Relaxed crystal structures

LaCoSi (P4/nmm), relaxed in PBEsol:
{"group": "P4/nmm", "origin": 2, "cell": {"a": 3.993, "c": 7.181}, "sites": [["La", "2c", 0.25, 0.25, 0.6859], ["Co", "2a", 0.75, 0.25, 0], ["Si", "2c", 0.25, 0.25, 0.1602]]}

Sc2Co6Zn11 (Cm), relaxed in PBEsol:
{"group": "Cm", "cell": {"a": 9.627, "b": 8.422, "c": 6.398, "beta": 99.93}, "sites": [["Sc", "2a", 0.313, 0, 0.687], ["Sc", "2a", 0.6839, 0, 0.3007], ["Co", "2a", 0.098, 0, 0.9021], ["Co", "2a", 0.9019, 0, 0.0896], ["Co", "2a", 0.0046, 0, 0.5092], ["Co", "4b", 0.7462, 0.2496, -0.0032], ["Co", "2a", 0.6626, 0, 0.8732], ["Zn", "4b", -0.0027, 0.3013, -0.0054], ["Zn", "4b", 0.1431, 0.1475, 0.2923], ["Zn", "4b", 0.8492, 0.1444, 0.7059], ["Zn", "4b", 0.3971, 0.2566, 0.3446], ["Zn", "4b", 0.5945, 0.2399, 0.6501], ["Zn", "2a", 0.3448, 0, 0.1525]]}
